Relaxed point defects in SrLaInS3Se (Pmc21)

Each is one defect in a periodic cell, named by the atoms that it adds and removes. Nearby atoms may have rearranged, and its site needn't be the most stable one. Unless it was free, the lattice is the bulk crystal's, which may come from another functional.

S in place of one La atom (In12La11S37Se12Sr12, charge -5), relaxed in r2SCAN+rVV10:
84
Lattice="0 0 11.6082 12.2076 0 0 0 14.7131 0" pbc="T T T"
S 2.035 7.942 0.023
S 8.136 14.079 0.125
S 0.01 14.183 0.168
S 4.049 14.183 0.168
In 8.14 9.389 0.608
In 0.016 9.379 0.698
In 4.052 9.381 0.691
S 8.139 5.011 0.786
S 0.001 5.059 0.773
S 4.066 5.059 0.771
La 0.01 2.223 1.227
La 4.056 2.225 1.228
La 8.138 2.193 1.237
Se 2.037 11.25 1.527
Se 6.181 11.173 1.705
Se 10.096 11.173 1.71
La 6.085 6.021 2.613
La 10.19 6.023 2.615
La 2.035 6.152 2.557
S 6.099 0.849 2.779
S 10.177 0.848 2.778
S 2.034 0.886 2.805
S 8.136 8.036 2.841
S -0.001 8.161 3.003
S 4.068 8.164 2.996
Sr 4.07 13.325 3.126
Sr 8.138 13.349 3.141
Sr 12.204 13.324 3.121
Se 4.112 3.842 3.999
Se 8.134 3.829 3.961
Se 12.15 3.843 4.002
Sr 6.23 9.595 4.412
Sr 10.042 9.594 4.411
S 2.032 12.34 4.953
In 6.081 1.907 5.112
In 10.194 1.907 5.111
S 6.133 12.437 5.087
S 10.144 12.441 5.085
In 2.038 1.895 5.15
Sr 2.031 9.359 5.255
S 2.034 6.473 5.445
S 6.151 6.621 5.479
S 10.123 6.627 5.484
S 0.006 0.544 5.899
S 4.065 0.54 5.9
S 8.137 0.572 5.873
In 4.109 5.326 6.423
In 8.138 5.292 6.378
In 12.163 5.323 6.42
S 4.562 9.598 6.552
S 8.134 9.596 6.648
S 11.707 9.607 6.556
La 0.097 12.319 7.129
La 3.972 12.315 7.133
La 8.139 12.427 7.059
Se 2.037 3.441 7.341
Se 10.143 3.449 7.344
Se 6.133 3.451 7.342
S 2.034 10.598 7.943
La 6.078 8.671 8.523
La 10.192 8.662 8.517
S 4.177 6.491 8.631
S 12.098 6.487 8.628
S 6.111 13.828 8.613
S 10.167 13.828 8.613
S 8.133 6.51 8.663
S 2.035 13.954 8.674
Sr 4.073 1.316 8.882
Sr 8.138 1.272 8.866
Sr 12.201 1.315 8.883
Se 8.151 10.727 9.842
Se 4.357 10.974 10.072
Se 11.94 10.975 10.078
Sr 2.034 5.376 10.173
Sr 6.113 5.13 10.261
Sr 10.16 5.132 10.259
S 2.033 2.445 10.839
S 6.116 2.292 10.855
S 10.16 2.295 10.855
In 2.026 12.729 10.902
In 10.208 12.744 10.987
In 6.061 12.756 10.995
S 6.09 7.916 11.512
S 10.193 7.914 11.514

S in place of one La atom (In12La11S37Se12Sr12, charge +2, atomic moments summing to 0.7 μB), loosely relaxed in r2SCAN+rVV10:
84
Lattice="0 0 11.6082 12.2076 0 0 0 14.7131 0" pbc="T T T"
S 4.152 14.102 0.119
S 12.179 14.14 0.242
S 8.248 14.163 0.18
In 8.144 9.397 0.617
In 12.049 9.48 0.642
S 0.051 5.086 0.791
S 4.053 5.105 0.834
S 8.136 5.11 0.839
In 4.27 9.424 0.837
La 0.024 2.249 1.234
La 4.101 2.242 1.246
Se 2.207 11.068 1.172
La 8.162 2.274 1.268
Se 6.119 11.24 1.557
Se 10.151 11.22 1.631
La 10.202 6.07 2.646
La 2.037 5.906 2.741
La 6.115 6.01 2.71
S 2.068 0.896 2.815
S 6.133 0.903 2.822
S 10.186 0.943 2.843
S 0.086 8.158 2.83
S 8.118 8.146 2.873
S 4.01 8.132 2.966
Sr 4.097 13.402 3.096
Sr 8.184 13.455 3.175
Sr 12.183 13.47 3.208
Se 12.191 3.848 3.976
Se 4.133 3.895 4.06
Se 8.172 3.941 4.055
Sr 6.147 9.573 4.5
Sr 10.183 9.57 4.481
Sr 1.956 9.405 4.733
S 2.044 12.299 4.976
S 6.14 12.404 5.045
In 2.052 1.924 5.148
In 6.159 1.993 5.133
S 10.177 12.415 5.105
In 10.208 1.935 5.192
S 2.053 6.61 5.546
S 10.226 6.735 5.577
S 6.113 6.78 5.613
S 0.034 0.552 5.918
S 4.106 0.624 5.91
S 8.167 0.61 5.948
In 0.036 5.271 6.269
In 8.172 5.38 6.413
In 4.11 5.31 6.463
S 8.15 9.65 6.636
S 12.09 9.667 6.664
S 4.082 9.682 6.818
La 4.077 12.618 6.94
La 0.021 12.428 7.079
La 8.153 12.479 7.071
Se 2.029 3.497 7.344
Se 6.182 3.527 7.353
Se 10.277 3.601 7.378
La 6.117 8.533 8.425
La 10.184 8.772 8.481
S 2.062 13.849 8.635
S 6.091 13.823 8.635
S 10.185 13.854 8.62
S 4.146 6.473 8.678
S 0.013 6.593 8.693
S 8.204 6.569 8.707
Sr 8.158 1.35 8.911
Sr 0.012 1.357 8.873
Sr 4.104 1.382 8.884
Se 3.589 10.33 8.883
S 1.307 8.211 9.15
Se 7.955 10.835 9.889
Se 11.951 10.944 9.903
Sr 2.109 5.102 10.226
Sr 6.133 5.134 10.306
Sr 10.173 5.156 10.341
S 2.068 2.284 10.87
S 6.128 2.308 10.887
S 10.193 2.324 10.88
In 10.194 12.755 10.937
In 6.28 12.887 10.978
In 1.995 13.032 10.98
S 1.808 8.003 11.107
S 6.031 8.032 11.384
S 10.142 7.981 11.409

S in place of one La atom (In12La11S37Se12Sr12, charge -2, atomic moments summing to 0.7 μB), loosely relaxed in r2SCAN+rVV10:
84
Lattice="0 0 11.6082 12.2076 0 0 0 14.7131 0" pbc="T T T"
S 2.028 7.898 0.052
S 8.105 14.06 0.123
S 0.017 14.153 0.154
S 4.069 14.151 0.159
In 4.052 9.334 0.636
In 8.124 9.367 0.62
In 0.023 9.334 0.681
S 8.146 5.017 0.799
S 4.094 5.056 0.78
S 12.195 5.059 0.784
La 0.013 2.23 1.236
La 4.065 2.232 1.234
La 8.138 2.183 1.25
Se 2.016 11.19 1.606
Se 6.094 11.161 1.625
Se 10.146 11.157 1.632
La 6.114 6.008 2.642
La 10.192 6.009 2.646
La 2.052 6.061 2.578
S 10.184 0.847 2.807
S 2.039 0.876 2.824
S 6.101 0.861 2.82
S 4.136 8.121 2.938
S 8.166 8.097 2.873
S -0.001 8.136 2.985
Sr 0.001 13.348 3.111
Sr 4.073 13.356 3.125
Sr 8.138 13.36 3.125
Se 4.123 3.854 4.021
Se 8.175 3.879 4.008
Se 12.173 3.858 4.016
Sr 10.153 9.546 4.471
Sr 6.201 9.564 4.472
Sr 2.138 9.445 4.637
S 2.02 12.35 5.048
In 2.042 1.946 5.145
In 10.18 1.938 5.128
S 6.116 12.407 5.096
S 10.18 12.368 5.102
In 6.084 1.903 5.152
S 2.049 6.615 5.457
S 6.161 6.694 5.538
S 10.183 6.724 5.556
S 4.047 0.533 5.913
S 8.148 0.549 5.879
S 0.006 0.562 5.912
In 8.161 5.334 6.401
In 0.019 5.36 6.419
In 4.088 5.371 6.406
S 4.285 9.645 6.567
S 0.011 9.602 6.712
S 8.209 9.617 6.669
La 4.001 12.384 7.094
La 0.038 12.493 7.104
La 8.129 12.458 7.087
Se 2.041 3.49 7.342
Se 6.137 3.478 7.334
Se 10.154 3.495 7.341
S 1.609 10.049 7.96
La 6.012 8.641 8.489
S 4.161 6.504 8.635
S 12.111 6.53 8.642
La 10.194 8.609 8.59
S 6.079 13.821 8.619
S 10.164 13.858 8.628
S 8.133 6.569 8.685
S 2.033 13.869 8.683
Sr 8.124 1.319 8.857
Sr 0.007 1.372 8.883
Sr 4.065 1.351 8.879
Se 8.092 10.762 9.87
Se 4.107 10.905 9.953
Se 11.978 10.924 9.98
Sr 2.035 5.352 10.182
Sr 6.114 5.125 10.258
Sr 10.167 5.114 10.26
S 2.037 2.414 10.844
S 6.116 2.285 10.863
S 10.159 2.276 10.866
In 6.037 12.688 10.94
In 2.058 12.763 11.003
In 10.181 12.789 10.988
S 6.097 7.94 11.438
S 10.183 7.934 11.47

S in place of one La atom (In12La11S37Se12Sr12, charge -4, atomic moments summing to 0.7 μB), relaxed in r2SCAN+rVV10:
84
Lattice="0 0 11.6082 12.2076 0 0 0 14.7131 0" pbc="T T T"
S 2.04 7.93 0.033
S 8.174 14.068 0.117
S 0.023 14.163 0.153
S 4.063 14.188 0.173
In 8.14 9.384 0.621
In 0.026 9.358 0.678
In 4.051 9.379 0.696
S 8.128 5.013 0.791
S 4.064 5.063 0.777
S 12.191 5.059 0.778
La 0.013 2.225 1.221
La 4.06 2.232 1.233
La 8.141 2.19 1.235
Se 2.052 11.231 1.568
Se 6.202 11.166 1.726
Se 10.158 11.175 1.655
La 6.074 6.017 2.628
La 10.165 6.022 2.625
La 2.017 6.121 2.563
S 2.036 0.886 2.805
S 6.105 0.853 2.784
S 10.182 0.857 2.783
S 8.097 8.056 2.858
S 12.173 8.15 2.99
S 4.043 8.155 2.996
Sr 0.003 13.339 3.114
Sr 4.08 13.339 3.119
Sr 8.144 13.355 3.135
Se 4.096 3.848 4.008
Se 8.108 3.846 3.976
Se 12.143 3.846 4.01
Sr 10.007 9.598 4.407
Sr 6.139 9.577 4.46
Sr 1.954 9.371 5.05
S 2.046 12.353 4.981
In 2.035 1.916 5.145
In 6.094 1.921 5.116
In 10.203 1.904 5.123
S 6.122 12.423 5.105
S 10.16 12.442 5.079
S 2.016 6.502 5.451
S 6.112 6.657 5.504
S 10.104 6.654 5.501
S 0.017 0.534 5.907
S 4.068 0.554 5.904
S 8.144 0.568 5.876
In 4.082 5.333 6.432
In 8.116 5.312 6.385
In 12.153 5.337 6.422
S 11.704 9.649 6.545
S 4.368 9.648 6.629
S 8.067 9.606 6.655
La 0.115 12.309 7.086
La 4.016 12.405 7.121
La 8.156 12.436 7.063
Se 2.035 3.451 7.346
Se 6.13 3.465 7.344
Se 10.143 3.458 7.341
S 2.197 10.342 7.867
La 10.188 8.653 8.509
S 4.169 6.506 8.641
S 12.089 6.5 8.633
La 6.056 8.667 8.566
S 6.126 13.833 8.616
S 10.205 13.806 8.596
S 8.12 6.532 8.674
S 2.043 13.882 8.668
Sr 0.01 1.309 8.881
Sr 4.074 1.322 8.886
Sr 8.153 1.276 8.866
Se 8.188 10.74 9.856
Se 12.069 10.929 10.008
Se 4.385 10.997 10.086
Sr 2.024 5.372 10.175
Sr 6.105 5.126 10.263
Sr 10.151 5.13 10.259
S 2.04 2.433 10.836
S 6.12 2.288 10.857
S 10.167 2.288 10.852
In 10.253 12.703 10.943
In 2.057 12.732 10.951
In 6.091 12.774 11.017
S 6.084 7.926 11.505
S 10.185 7.923 11.502

S in place of one In atom (In11La12S37Se12Sr12, charge +1), loosely relaxed in r2SCAN+rVV10:
84
Lattice="0 0 11.6082 12.2076 0 0 0 14.7131 0" pbc="T T T"
S 0.326 14.09 0.036
S 3.761 14.089 0.034
S 8.134 14.053 0.077
In 8.135 9.292 0.616
In 0.045 9.427 0.623
In 4.023 9.425 0.625
S 8.138 5.015 0.818
S 0.009 5.084 0.822
S 4.061 5.084 0.822
La 8.142 2.168 1.258
La 0.031 2.288 1.282
La 4.045 2.291 1.282
Se 6.081 11.225 1.569
Se 10.202 11.233 1.568
Se 2.041 11.178 1.668
La 6.104 6.029 2.662
La 10.173 6.028 2.658
La 2.037 6.06 2.683
S 6.059 0.838 2.798
S 10.224 0.833 2.798
S 2.039 0.893 2.848
S 4.079 8.121 2.881
S 8.138 8.13 2.894
S 12.198 8.122 2.878
Sr 0.047 13.345 3.144
Sr 4.029 13.348 3.144
Sr 8.139 13.354 3.085
Se 4.081 3.891 4.047
Se 8.135 3.852 4.048
Se 12.195 3.888 4.045
Sr 10.181 9.549 4.483
Sr 2.035 9.573 4.463
Sr 6.098 9.55 4.483
In 6.097 1.945 5.146
In 10.186 1.945 5.145
S 6.094 12.394 5.089
S 10.188 12.396 5.093
In 2.037 1.942 5.175
S 2.039 12.427 5.178
S 2.035 6.735 5.599
S 6.116 6.736 5.596
S 10.165 6.734 5.593
S 4.064 0.564 5.946
S 8.143 0.584 5.912
S 0.01 0.563 5.951
In 8.141 5.337 6.415
In 4.076 5.361 6.409
In 12.202 5.357 6.41
S 0.009 9.639 6.601
S 4.06 9.637 6.602
S 8.141 9.667 6.615
La 8.137 12.508 7.045
La 4.098 12.451 7.109
La 12.191 12.451 7.109
Se 2.038 3.545 7.355
Se 6.11 3.532 7.371
Se 10.174 3.533 7.37
La 10.184 8.649 8.439
La 6.095 8.65 8.436
La 2.032 8.699 8.466
S 0.002 6.582 8.683
S 4.064 6.584 8.683
S 8.139 6.562 8.692
S 6.085 13.857 8.682
S 10.197 13.851 8.685
S 2.041 13.885 8.813
Sr 8.141 1.345 8.912
Sr 12.198 1.449 8.855
Sr 4.088 1.453 8.851
Se 4.188 10.763 9.794
Se 8.134 10.776 9.835
Se 12.083 10.763 9.793
Sr 2.034 5.201 10.291
Sr 6.101 5.151 10.295
Sr 10.175 5.15 10.295
In 10.078 12.528 10.845
S 6.068 2.268 10.907
S 10.214 2.266 10.905
S 2.039 2.365 10.872
In 6.181 12.539 10.851
S 2.043 13.141 10.951
S 2.035 8.006 11.385
S 6.078 7.981 11.419
S 10.198 7.982 11.423

Se in place of one Sr atom (In12La12S36Se13Sr11, charge +2), loosely relaxed in r2SCAN+rVV10:
84
Lattice="0 0 11.6082 12.2076 0 0 0 14.7131 0" pbc="T T T"
S 0.026 14.071 0.15
S 4.011 14.074 0.154
S 8.134 14.137 0.15
In 8.136 9.355 0.613
S 0.303 5.099 0.723
S 3.75 5.102 0.712
In 4.231 9.446 0.672
In 12.038 9.443 0.673
S 8.127 5.074 0.786
La 0.032 2.173 1.181
La 4.013 2.177 1.182
La 8.132 2.243 1.275
Se 2.03 10.992 1.475
Se 6.139 11.198 1.586
Se 10.131 11.193 1.596
La 6.131 6.106 2.645
La 10.128 6.102 2.642
S 2.026 0.88 2.844
S 6.08 0.902 2.817
S 10.18 0.901 2.824
La 2.028 5.998 2.887
S 4.058 8.125 2.877
S 12.201 8.125 2.879
S 8.132 8.155 2.924
Sr 4.087 13.387 3.138
Sr 12.174 13.385 3.137
Sr 8.128 13.425 3.156
Se 4.194 3.997 3.82
Se 12.068 4 3.812
Se 8.129 3.947 4.038
Sr 2.027 9.575 4.472
Sr 6.095 9.558 4.515
Sr 10.168 9.562 4.518
In 6.137 1.974 5.125
In 10.134 1.961 5.134
S 2.027 12.402 5.058
S 6.107 12.388 5.098
S 10.153 12.393 5.097
In 2.028 1.737 5.198
S 6.071 6.746 5.644
S 10.198 6.745 5.641
S 2.026 6.781 5.678
S 12.141 0.548 5.916
S 4.126 0.555 5.91
S 8.132 0.591 5.931
In 4.066 5.323 6.436
In 12.199 5.318 6.433
In 8.134 5.358 6.412
S 4.068 9.648 6.616
S 12.196 9.645 6.619
S 8.128 9.636 6.654
Se 2.031 3.516 7.113
La 4.067 12.479 7.073
La 8.132 12.473 7.092
La 12.194 12.476 7.073
Se 6.079 3.535 7.333
Se 10.188 3.536 7.33
La 2.031 8.633 8.387
La 6.089 8.651 8.481
La 10.177 8.65 8.477
S 2.027 13.822 8.643
S 8.133 6.555 8.707
S 6.084 13.813 8.678
S 10.179 13.819 8.672
S 0.071 6.517 8.767
S 3.99 6.524 8.763
Sr 8.128 1.32 8.914
Sr 0.006 1.374 8.873
Sr 4.046 1.376 8.87
Se 0.007 10.716 9.862
Se 4.061 10.714 9.862
Se 8.153 10.755 9.878
Sr 6.06 5.122 10.243
Sr 10.2 5.122 10.249
S 2.023 2.502 10.766
Se 2.022 5.69 10.803
S 6.081 2.316 10.887
S 10.176 2.316 10.881
In 2.02 12.686 10.929
In 6.1 12.805 11.002
In 10.15 12.777 10.986
S 2.029 7.889 11.355
S 6.106 7.904 11.465
S 10.166 7.9 11.466

Se in place of one Sr atom (In12La12S36Se13Sr11, charge -2), loosely relaxed in r2SCAN+rVV10:
84
Lattice="0 0 11.6082 12.2076 0 0 0 14.7131 0" pbc="T T T"
S 0.006 14.15 0.063
S 4.076 14.153 0.076
S 8.136 14.151 0.086
In 0.001 9.375 0.569
In 4.046 9.356 0.58
In 8.171 9.364 0.585
S 12.206 4.97 0.848
S 4.071 5.088 0.808
S 8.134 5.089 0.808
La 4.075 2.266 1.276
La 8.133 2.266 1.277
La -0.001 2.077 1.365
Se 2.152 11.097 1.446
Se 10.084 11.107 1.459
Se 6.111 11.205 1.568
La 2.029 6.019 2.666
La 10.177 6.024 2.667
La 6.105 6.065 2.668
S 6.105 0.924 2.849
S 12.206 8.104 2.842
S 2.117 0.955 2.887
S 10.094 0.957 2.888
S 4.053 8.126 2.886
S 8.156 8.133 2.887
Sr 4.075 13.4 2.998
Sr 8.146 13.396 3.026
Se 4.112 3.97 4.042
Se 8.096 3.973 4.041
Se 0.001 3.946 4.077
Se 0.093 12.342 4.111
Sr 1.973 9.595 4.437
Sr 6.103 9.601 4.443
Sr 10.238 9.622 4.44
S 2.287 12.405 4.992
S 9.896 12.413 5.034
S 6.086 12.444 5.055
In 2.039 1.928 5.2
In 10.158 1.92 5.203
In 6.1 1.994 5.185
S 2.029 6.773 5.589
S 6.103 6.787 5.622
S 10.18 6.779 5.589
S 4.095 0.64 6.003
S 8.1 0.641 6.007
S 12.205 0.719 6.111
In 4.062 5.383 6.426
In 8.146 5.385 6.424
In 12.205 5.372 6.417
S 4.061 9.645 6.575
S 8.139 9.633 6.579
S 0.002 9.67 6.642
La 12.19 12.587 6.908
La 4.094 12.482 7.075
La 8.1 12.472 7.075
Se 2.064 3.569 7.373
Se 6.1 3.588 7.393
Se 10.146 3.569 7.371
La 6.101 8.689 8.409
La 2.032 8.715 8.457
La 10.172 8.713 8.454
S 2.045 13.797 8.619
S 6.093 13.847 8.648
S 10.15 13.796 8.628
S 4.056 6.609 8.704
S 8.146 6.606 8.703
S 12.204 6.595 8.687
Sr 4.058 1.338 8.95
Sr 8.141 1.335 8.951
Sr 12.205 1.27 9.044
Se -0.001 10.8 9.831
Se 4.131 10.792 9.771
Se 8.072 10.786 9.783
Sr 2.017 5.147 10.288
Sr 10.186 5.146 10.289
Sr 6.101 5.185 10.283
S 2.039 2.314 10.919
S 6.104 2.348 10.883
S 10.167 2.313 10.918
In 6.11 12.736 10.956
In 2.014 12.785 10.972
In 10.204 12.791 10.983
S 2.022 7.933 11.359
S 10.187 7.933 11.36
S 6.107 7.994 11.408

Se in place of one Sr atom (In12La12S36Se13Sr11, charge -4), loosely relaxed in r2SCAN+rVV10:
84
Lattice="0 0 11.6082 12.2076 0 0 0 14.7131 0" pbc="T T T"
S 8.131 14.149 0.094
S 12.158 14.146 0.064
S 4.027 14.162 0.098
In 8.135 9.3 0.556
In 12.186 9.345 0.599
In 4.027 9.419 0.616
S 12.204 4.964 0.821
S 4.075 5.068 0.79
S 8.13 5.064 0.789
La 8.125 2.241 1.249
La 0.004 2.079 1.348
La 4.077 2.248 1.256
Se 9.931 11.039 1.428
Se 2.134 11.116 1.501
Se 6.085 11.254 1.661
La 10.174 6.05 2.632
La 2.036 6.058 2.638
La 6.097 6.096 2.648
S 6.108 0.941 2.848
S 2.122 0.972 2.867
S 10.09 0.981 2.867
S 4.047 8.12 2.926
S 8.143 8.111 2.917
S 12.202 8.094 2.859
Sr 4.072 13.397 3.066
Sr 8.167 13.383 3.051
Se 12.175 11.92 3.483
Se 4.084 3.976 4.034
Se 8.09 3.977 4.029
Se 12.201 4 4.028
Sr 1.963 9.694 4.434
Sr 10.237 9.718 4.408
Sr 6.089 9.613 4.455
S 6.123 12.441 5.085
In 2.127 2.003 5.16
In 6.129 2.011 5.2
In 10.135 1.977 5.169
S 2.496 12.431 5.16
S 9.791 12.508 5.174
S 2.019 6.794 5.577
S 6.097 6.777 5.597
S 10.179 6.794 5.572
S 4.129 0.673 6.004
S 8.117 0.673 6.007
S 0.029 0.849 6.048
In 4.053 5.407 6.427
In 8.149 5.406 6.416
In 12.203 5.397 6.39
La 0.045 12.701 6.356
S 4.061 9.589 6.598
S 8.134 9.582 6.561
S 12.205 9.745 6.668
La 4.18 12.436 7.185
La 8.045 12.405 7.155
Se 2.074 3.597 7.373
Se 6.113 3.619 7.406
Se 10.157 3.591 7.363
La 6.107 8.682 8.409
La 2.03 8.743 8.475
La 10.171 8.743 8.456
S 2.016 13.738 8.601
S 10.208 13.727 8.583
S 0 6.614 8.665
S 4.044 6.611 8.713
S 8.163 6.605 8.703
S 6.125 13.922 8.719
Sr 4.042 1.307 8.948
Sr 8.179 1.304 8.942
Sr -0.001 1.178 9.024
Se 8.07 10.75 9.758
Se 4.255 10.768 9.762
Se 0.018 10.746 9.939
Sr 2.008 5.15 10.274
Sr 10.196 5.133 10.256
Sr 6.103 5.19 10.265
S 2.027 2.309 10.893
S 10.175 2.306 10.896
S 6.099 2.353 10.862
In 10.166 12.748 10.937
In 6.067 12.72 11.005
In 1.953 12.796 10.979
S 2.02 7.903 11.377
S 10.187 7.859 11.367
S 6.084 7.964 11.439

Se in place of one Sr atom (In12La12S36Se13Sr11, charge +1, atomic moments summing to 0.7 μB), loosely relaxed in r2SCAN+rVV10:
84
Lattice="0 0 11.6082 12.2076 0 0 0 14.7131 0" pbc="T T T"
S 0.007 14.076 0.139
S 4 14.066 0.145
S 8.078 14.137 0.149
In 8.145 9.353 0.604
In 4.21 9.429 0.659
In 12.051 9.432 0.654
S 3.788 5.089 0.761
S 8.097 5.066 0.795
S 12.148 5.054 0.942
La 3.997 2.149 1.186
La 12.202 2.217 1.222
La 8.109 2.241 1.271
Se 2.035 11.002 1.482
Se 6.136 11.183 1.584
Se 10.147 11.207 1.581
La 6.123 6.112 2.629
La 10.122 6.004 2.718
S 6.07 0.888 2.821
S 10.162 0.901 2.839
La 1.936 5.966 2.832
S 2.007 0.887 2.859
S 4.034 8.103 2.862
S 12.189 8.123 2.862
S 8.148 8.15 2.894
Sr 4.069 13.388 3.129
Sr 8.123 13.419 3.145
Sr 12.169 13.392 3.129
Se 4.175 3.996 3.801
Se 8.14 3.907 4.049
Se 12.135 3.903 4.077
Sr 2.03 9.563 4.457
Sr 6.101 9.56 4.485
Sr 10.175 9.55 4.497
S 2.015 12.399 5.047
In 6.121 1.946 5.135
S 6.102 12.398 5.085
S 10.156 12.389 5.091
In 1.969 1.837 5.203
In 10.145 1.974 5.167
S 6.125 6.743 5.563
S 2.038 6.763 5.64
S 10.203 6.739 5.66
S 4.081 0.576 5.892
S 8.131 0.582 5.93
S 12.14 0.546 5.95
In 4.1 5.33 6.35
In 8.148 5.356 6.428
In 0.014 5.298 6.487
S 0.004 9.643 6.598
S 4.083 9.677 6.593
S 8.148 9.654 6.631
La 4.056 12.503 7.053
La 8.13 12.489 7.08
La 12.2 12.47 7.072
Se 2.101 3.526 7.216
Se 6.094 3.541 7.314
Se 10.153 3.52 7.401
La 2.057 8.592 8.352
La 10.206 8.623 8.448
La 6.129 8.695 8.462
S 4.151 6.611 8.596
S 2.021 13.83 8.642
S 6.073 13.836 8.649
S 0.075 6.535 8.748
S 8.147 6.565 8.711
S 10.181 13.813 8.666
Sr 8.12 1.33 8.909
Sr 4.023 1.396 8.866
Sr 12.206 1.378 8.908
Se 0.084 10.682 9.84
Se 4.112 10.759 9.854
Se 8.175 10.801 9.879
Sr 6.062 5.145 10.224
Sr 10.239 5.126 10.302
S 2.007 2.494 10.822
Se 2.239 5.699 10.814
S 6.057 2.331 10.874
S 10.143 2.281 10.893
In 1.997 12.682 10.924
In 6.066 12.759 10.957
In 10.107 12.818 10.999
S 2.096 7.881 11.322
S 6.103 7.918 11.444
S 10.165 7.947 11.406

Se in place of one Sr atom (In12La12S36Se13Sr11, charge -1, atomic moments summing to 0.6 μB), loosely relaxed in r2SCAN+rVV10:
84
Lattice="0 0 11.6082 12.2076 0 0 0 14.7131 0" pbc="T T T"
S 0.004 14.168 0.027
S 4.072 14.145 0.076
S 8.135 14.141 0.086
In 0.003 9.368 0.589
In 4.057 9.351 0.595
In 8.163 9.361 0.607
S 4.074 5.088 0.811
S 8.13 5.092 0.813
S -0.001 4.976 0.855
La 4.066 2.267 1.277
La 8.14 2.267 1.279
La 0 2.081 1.353
Se 2.114 11.117 1.487
Se 10.131 11.132 1.516
Se 6.111 11.192 1.574
La 2.033 5.995 2.681
La 10.176 5.999 2.683
La 6.1 6.057 2.681
S 6.104 0.91 2.844
S 0 8.075 2.845
S 2.104 0.947 2.89
S 10.106 0.949 2.89
S 4.048 8.124 2.887
S 8.159 8.127 2.892
Sr 4.057 13.413 3.002
Sr 8.162 13.409 3.028
Se 0.087 12.265 3.84
Se 4.115 3.966 4.05
Se 8.09 3.971 4.049
Se 0 3.933 4.084
Sr 1.973 9.572 4.44
Sr 6.102 9.585 4.444
Sr 10.241 9.593 4.443
S 6.088 12.434 5.049
S 2.125 12.465 4.99
S 10.038 12.46 5.042
In 2.023 1.927 5.2
In 10.178 1.918 5.203
In 6.099 1.989 5.171
S 2.029 6.772 5.607
S 6.104 6.801 5.637
S 10.18 6.78 5.606
S 4.083 0.612 5.971
S 8.11 0.619 5.977
S 0.001 0.646 6.068
In 4.07 5.379 6.425
In 8.139 5.381 6.422
In 12.204 5.359 6.421
S 0.003 9.692 6.639
S 4.054 9.683 6.579
S 8.145 9.674 6.582
La 12.182 12.558 7
La 4.101 12.502 7.077
La 8.094 12.495 7.078
Se 2.065 3.563 7.377
Se 6.102 3.57 7.387
Se 10.146 3.561 7.376
La 6.103 8.69 8.431
La 2.036 8.711 8.463
La 10.169 8.707 8.459
S 2.043 13.799 8.604
S 10.15 13.801 8.621
S 4.056 6.613 8.702
S 8.148 6.609 8.7
S 12.206 6.603 8.684
S 6.093 13.828 8.651
Sr 4.059 1.348 8.929
Sr 8.14 1.345 8.932
Sr 12.205 1.302 9.006
Se 0.001 10.822 9.828
Se 4.109 10.807 9.802
Se 8.116 10.8 9.813
Sr 2.016 5.157 10.298
Sr 6.102 5.189 10.282
Sr 10.187 5.158 10.3
S 2.042 2.316 10.906
S 6.103 2.344 10.875
S 10.164 2.317 10.906
In 6.106 12.734 10.972
In 2.01 12.788 10.976
In 10.203 12.787 10.99
S 2.022 7.961 11.367
S 6.112 7.997 11.404
S 10.189 7.964 11.372

Se in place of one La atom (In12La11S36Se13Sr12, charge +1), loosely relaxed in r2SCAN+rVV10:
84
Lattice="0 0 11.6082 12.2076 0 0 0 14.7131 0" pbc="T T T"
S 4.056 14.168 0.091
S 8.155 14.164 0.091
S 0.003 14.158 0.191
In 0.001 9.391 0.635
In 4.07 9.365 0.618
In 8.135 9.363 0.616
Se 0.004 1.664 0.747
S 4.049 5.045 0.816
S 8.156 5.042 0.813
S -0.001 4.896 0.968
La 4.026 2.239 1.293
La 8.186 2.237 1.292
Se 6.102 11.204 1.535
Se 2.027 11.225 1.556
Se 10.177 11.223 1.554
La 2.003 5.95 2.722
La 6.106 6.029 2.67
La 10.201 5.952 2.715
S 6.105 0.94 2.813
S 1.959 0.961 2.757
S 10.249 0.961 2.76
S 4.051 8.104 2.868
S 8.153 8.108 2.869
S 12.205 8.103 2.884
Sr 4.043 13.425 3.086
Sr 8.164 13.427 3.089
Sr -0.001 13.466 3.164
Se 4.063 3.922 4.065
Se 8.139 3.924 4.064
Se 12.202 3.947 4.297
Sr 6.102 9.562 4.447
Sr 2.031 9.547 4.469
Sr 10.174 9.548 4.47
S 6.103 12.422 5.032
In 2.007 2.037 5.122
In 10.197 2.035 5.123
S 2.032 12.397 5.062
S 10.175 12.397 5.064
In 6.102 1.956 5.165
S 6.103 6.753 5.617
S 2.068 6.777 5.667
S 10.138 6.777 5.666
S 0 0.588 5.849
S 4.032 0.614 5.865
S 8.171 0.611 5.864
In 4.078 5.359 6.459
In 8.126 5.359 6.458
In 12.206 5.416 6.477
S 4.081 9.673 6.602
S 8.122 9.674 6.602
S 12.206 9.676 6.647
La 4.073 12.51 7.02
La 8.134 12.509 7.02
La 0.001 12.51 7.052
Se 6.104 3.534 7.372
Se 2.123 3.519 7.494
Se 10.085 3.518 7.495
La 2.055 8.684 8.438
La 6.103 8.669 8.442
La 10.149 8.682 8.439
S 6.105 13.843 8.617
S 2.036 13.868 8.629
S 10.173 13.869 8.627
Sr 0.002 1.415 8.677
S 4.057 6.596 8.731
S 8.146 6.597 8.731
S 12.206 6.608 8.732
Sr 4.09 1.326 8.876
Sr 8.121 1.324 8.876
Se 4.074 10.834 9.821
Se 8.135 10.836 9.824
Se 0.001 10.989 9.905
Sr 6.102 5.163 10.297
Sr 1.977 5.189 10.368
Sr 10.228 5.189 10.367
S 1.774 2.25 10.919
S 6.105 2.322 10.894
S 10.441 2.253 10.92
In 2.183 12.647 10.864
In 10.034 12.649 10.864
In 6.106 12.81 10.962
S 2.016 8.028 11.367
S 6.102 7.99 11.388
S 10.196 8.031 11.368
